Relaxed surfaces of Mg8GeSb (P4mm)

Miller indices refer to the conventional cell with roughly a = 4.6 Å, c = 11.2 Å. A slab's termination, or an adsorbate's site, needn't be the most stable one. Unless it was free, the lattice is the bulk crystal's, which may come from another functional.

A (001) slab (2 Ge, 16 Mg and 2 Sb atoms), relaxed in r2SCAN+rVV10 with the first 10 atoms held:
20
Lattice="6.3366 0 0 0 6.3366 0 0 0 26.0061" pbc="T T F"
Mg 0 0 11.363
Mg 3.168 3.168 11.363
Mg 3.168 0 11.515
Mg 0 3.168 11.515
Mg 1.584 1.584 13.747
Mg 4.752 1.584 13.747
Mg 1.584 4.752 13.747
Mg 4.752 4.752 13.747
Ge 0 0 15.457
Ge 3.168 3.168 15.457
Sb 3.168 0 7.507
Mg 1.566 1.603 9.201
Mg 4.771 1.603 9.201
Mg 1.566 4.734 9.201
Mg 4.771 4.734 9.201
Mg 1.577 1.591 17.06
Mg 4.76 1.591 17.06
Mg 1.577 4.745 17.06
Mg 4.76 4.745 17.06
Sb 0 3.168 18.774

A (001) slab (1 Ge, 8 Mg and 1 Sb atoms), relaxed in r2SCAN+rVV10 with the first 3 atoms held:
10
Lattice="4.4806 0 0 0 4.4806 0 0 0 23.9947" pbc="T T F"
Mg 2.24 0 11.735
Mg 0 2.24 11.735
Ge 0 0 13.446
Mg 2.24 0 7.263
Mg 0 2.24 7.263
Mg 0 0 9.461
Mg 2.24 2.24 9.49
Mg 2.24 0 15.095
Mg 0 2.24 15.095
Sb 2.24 2.24 16.814

A (113) slab (5 Ge, 40 Mg and 5 Sb atoms), relaxed in r2SCAN+rVV10 with the first 10 atoms held:
50
Lattice="6.3366 0 0 3.1683 15.0635 0 0 0 24.6211" pbc="T T F"
Mg 1.584 0.526 12.116
Mg 4.752 0.526 12.116
Mg 4.752 10.6 12.142
Mg 7.921 10.6 12.142
Sb 3.168 13.029 12.076
Mg 6.337 3.225 12.27
Mg 3.168 3.343 12.366
Ge 3.168 8.401 12.396
Mg 1.584 6.074 12.545
Mg 4.752 6.074 12.545
Sb 6.337 2.043 7.063
Mg 4.683 14.638 7.193
Mg 7.99 14.638 7.193
Mg 1.553 4.631 7.276
Mg 4.783 4.631 7.276
Mg 6.337 7.396 7.321
Ge 3.168 12.402 7.441
Mg 3.168 7.337 7.465
Mg 4.731 10.139 7.632
Mg 7.942 10.139 7.632
Mg 1.555 2.488 9.569
Mg 4.782 2.488 9.569
Mg 4.73 12.607 9.644
Mg 7.943 12.607 9.644
Sb 6.337 15.048 9.57
Mg 3.168 5.21 9.879
Mg 6.337 5.387 9.916
Ge 6.337 10.417 9.94
Mg 4.744 8.102 10.104
Mg 7.929 8.102 10.104
Sb 6.337 10.988 14.525
Mg 4.746 13.545 14.54
Mg 7.927 13.545 14.54
Mg 3.168 1.148 14.697
Mg 6.337 1.32 14.736
Mg 4.715 8.576 14.696
Mg 7.958 8.576 14.696
Ge 6.337 6.375 14.933
Mg 1.594 4.058 14.998
Mg 4.742 4.058 14.998
Mg 4.739 11.494 17.006
Mg 7.934 11.494 17.006
Mg 1.644 6.432 17.106
Mg 4.693 6.432 17.106
Sb 3.168 8.96 17.137
Mg 3.168 14.271 17.154
Mg 1.63 1.965 17.33
Mg 4.707 1.965 17.33
Ge 3.168 4.248 17.306
Mg 6.337 14.237 17.257

A (103) slab (4 Ge, 32 Mg and 4 Sb atoms), relaxed in r2SCAN+rVV10 with the first 15 atoms held:
40
Lattice="4.4806 0 0 0 17.8115 0 0 0 26.1099" pbc="T T F"
Mg 0 11.5 11.601
Mg 0 17.411 11.57
Mg 0 2.728 11.754
Ge 0 8.796 11.904
Mg 0 5.983 12.083
Sb 2.24 12.71 12.991
Mg 2.24 15.72 13.039
Mg 2.24 9.81 13.07
Mg 2.24 1.137 13.338
Mg 2.24 4.292 13.553
Mg 0 8.119 14.54
Mg 0 14.029 14.509
Mg 0 17.158 14.693
Ge 0 5.414 14.844
Mg 0 2.601 15.023
Mg 2.24 4.883 7.278
Mg 2.24 7.956 7.527
Mg 2.24 11.074 7.961
Mg 0 3.152 8.704
Mg 0 6.254 8.812
Mg 0 14.904 8.809
Ge 0 12.235 8.949
Mg 0 9.373 9.157
Sb 2.24 16.187 9.901
Mg 2.24 1.363 10.09
Mg 2.24 13.273 10.175
Mg 2.24 4.563 10.425
Mg 2.24 7.677 10.664
Mg 2.24 12.321 15.933
Sb 2.24 9.317 15.981
Mg 2.24 6.3 16.229
Mg 2.24 15.436 16.284
Mg 2.24 0.774 16.457
Mg 0 10.594 17.253
Mg 0 4.64 17.62
Mg 0 13.706 17.618
Ge 0 1.739 17.721
Mg 0 16.839 17.884
Mg 2.24 2.854 18.75
Sb 2.24 5.616 18.961
